Relaxed structures: GaAs/ZnSe0.75Te0.25 on In0.3125Ga0.6875As(110)

Each layer is strained to the substrate's lattice, and an alloy is one quasirandom cell.

Bulk ZnSe0.75Te0.25, strained in its (110) plane (12 Se, 4 Te and 16 Zn atoms), relaxed in r2SCAN+rVV10:
32
Lattice="8.184 0 0 0 11.574 0 0 0 8.1149" pbc="T T T"
Zn 0.011 -0.001 1.031
Se 2.03 4.316 1.061
Se 6.153 4.315 1.068
Zn 0.003 5.727 1.115
Zn 4.088 5.705 1.106
Se 2.025 10.157 1.07
Se 6.156 10.156 1.068
Zn 4.079 11.488 1.119
Se 0.019 1.42 3.029
Se 4.07 1.426 3.028
Zn 2.038 2.847 3.039
Zn 6.142 2.754 2.959
Se 0.017 7.27 3.019
Se 4.078 7.264 3.023
Zn 2.036 8.678 3.035
Zn 6.151 8.655 3.043
Se 2.029 4.313 5.025
Te 6.152 4.314 5.031
Zn 0.09 5.81 4.96
Zn 4 5.784 4.977
Se 2.029 10.165 5.018
Se 6.157 10.16 5.016
Zn 4.094 11.518 4.97
Zn 0 0.023 5.057
Se 0.022 1.419 7.117
Te 4.075 1.421 7.117
Zn 1.96 2.961 7.104
Te 0.013 7.264 7.114
Te 4.077 7.263 7.117
Zn 6.137 8.845 7.097
Zn 2.046 8.87 7.108
Zn 6.232 2.877 7.198

A superlattice of the two layers (32 As, 32 Ga, 24 Se, 8 Te and 32 Zn atoms), relaxed in r2SCAN:
128
Lattice="8.1841 0 0 0 11.574 0 0 0 32.0253" pbc="T T T"
As 2.029 4.36 0.992
As 6.154 4.357 1.033
As 2.036 10.2 1.02
As 6.147 10.201 0.999
Ga 0.004 0.015 1.083
Ga 4.09 5.719 1.118
Ga 0.001 5.742 1.152
Ga 4.087 11.535 1.166
As 4.093 1.536 3.032
As 8.182 1.537 3.001
Ga 2.044 2.945 2.992
Ga 6.139 2.95 3.025
As 4.093 7.306 2.992
As 8.183 7.312 3.022
Ga 2.041 8.727 2.981
Ga 6.143 8.734 2.972
Ga 0.001 0.039 4.964
Ga 4.091 0.046 4.987
As 2.047 4.416 4.971
As 6.136 4.419 4.994
Ga 0 5.837 4.991
Ga 4.091 5.844 4.978
As 2.048 10.191 4.969
As 6.135 10.192 4.965
As 0 1.518 6.938
Ga 2.046 2.944 6.946
Ga 6.138 8.732 6.949
As 4.092 1.52 6.955
Ga 6.138 2.943 6.959
As 0 7.311 6.956
As 4.091 7.311 6.951
Ga 2.045 8.733 6.952
Ga 0 0.052 8.918
Ga 4.091 0.051 8.923
As 2.045 4.413 8.926
As 6.139 4.414 8.929
Ga 0 5.838 8.924
Ga 4.091 5.837 8.921
As 2.045 10.203 8.926
As 6.138 10.203 8.926
As 0 1.518 10.894
As 4.092 1.519 10.892
Ga 2.046 2.943 10.904
Ga 6.138 2.941 10.899
As 0 7.307 10.894
As 4.091 7.307 10.893
Ga 2.045 8.731 10.9
Ga 6.138 8.731 10.904
Ga 0 0.057 12.877
Ga 4.091 0.058 12.869
As 2.045 4.419 12.881
As 6.138 4.42 12.867
Ga 4.092 5.843 12.871
Ga 8.183 5.844 12.869
As 2.046 10.205 12.877
As 6.138 10.206 12.883
Ga 2.046 2.865 14.784
Ga 6.138 2.87 14.765
Ga 2.045 8.642 14.772
Ga 6.138 8.651 14.786
As 4.094 1.483 14.856
As 8.182 1.481 14.873
As 4.094 7.263 14.865
As 8.182 7.263 14.861
Zn 4.087 11.528 16.734
Se 2.047 4.301 16.84
Se 6.137 4.294 16.809
Zn 0.001 5.762 16.763
Zn 4.09 5.768 16.774
Se 2.046 10.083 16.809
Se 6.138 10.078 16.84
Zn 0.006 11.537 16.77
Zn 6.141 2.691 18.698
Se 0.022 1.351 18.807
Se 4.07 1.353 18.756
Zn 2.042 2.786 18.799
Se 0.019 7.211 18.771
Se 4.077 7.21 18.794
Zn 2.042 8.625 18.803
Zn 6.147 8.591 18.834
Zn 4.002 5.726 20.733
Zn 0.089 5.751 20.717
Zn 4.096 11.47 20.72
Se 2.03 4.255 20.781
Te 6.152 4.252 20.772
Se 2.031 10.114 20.778
Se 6.156 10.111 20.785
Zn 0.001 11.542 20.835
Se 0.021 1.368 22.887
Te 4.076 1.368 22.869
Zn 1.961 2.904 22.856
Te 0.011 7.207 22.87
Te 4.078 7.202 22.874
Zn 2.047 8.807 22.859
Zn 6.135 8.788 22.855
Zn 6.23 2.826 22.95
Se 2.027 4.256 24.926
Se 6.151 4.255 24.939
Se 2.025 10.094 24.937
Se 6.156 10.097 24.936
Zn 0.013 11.516 24.909
Zn 4.084 5.644 24.974
Zn 0.001 5.668 24.984
Zn 4.078 11.429 24.983
Zn 6.138 2.693 26.833
Se 0.018 1.362 26.907
Se 4.068 1.36 26.905
Zn 2.036 2.785 26.901
Se 0.015 7.201 26.899
Se 4.08 7.196 26.898
Zn 2.036 8.608 26.899
Zn 6.152 8.589 26.905
Zn 0.09 5.738 28.846
Zn 4.004 5.704 28.848
Zn 4.094 11.439 28.846
Se 2.029 4.246 28.885
Te 6.155 4.242 28.91
Se 2.028 10.094 28.879
Se 6.158 10.094 28.871
Zn 0 11.524 28.924
Se 0.022 1.377 30.987
Te 4.079 1.4 30.975
Zn 1.957 2.972 31.024
Te 0.012 7.245 30.98
Te 4.079 7.24 30.962
Zn 2.048 8.882 31.029
Zn 6.135 8.866 31.011
Zn 6.241 2.885 31.142
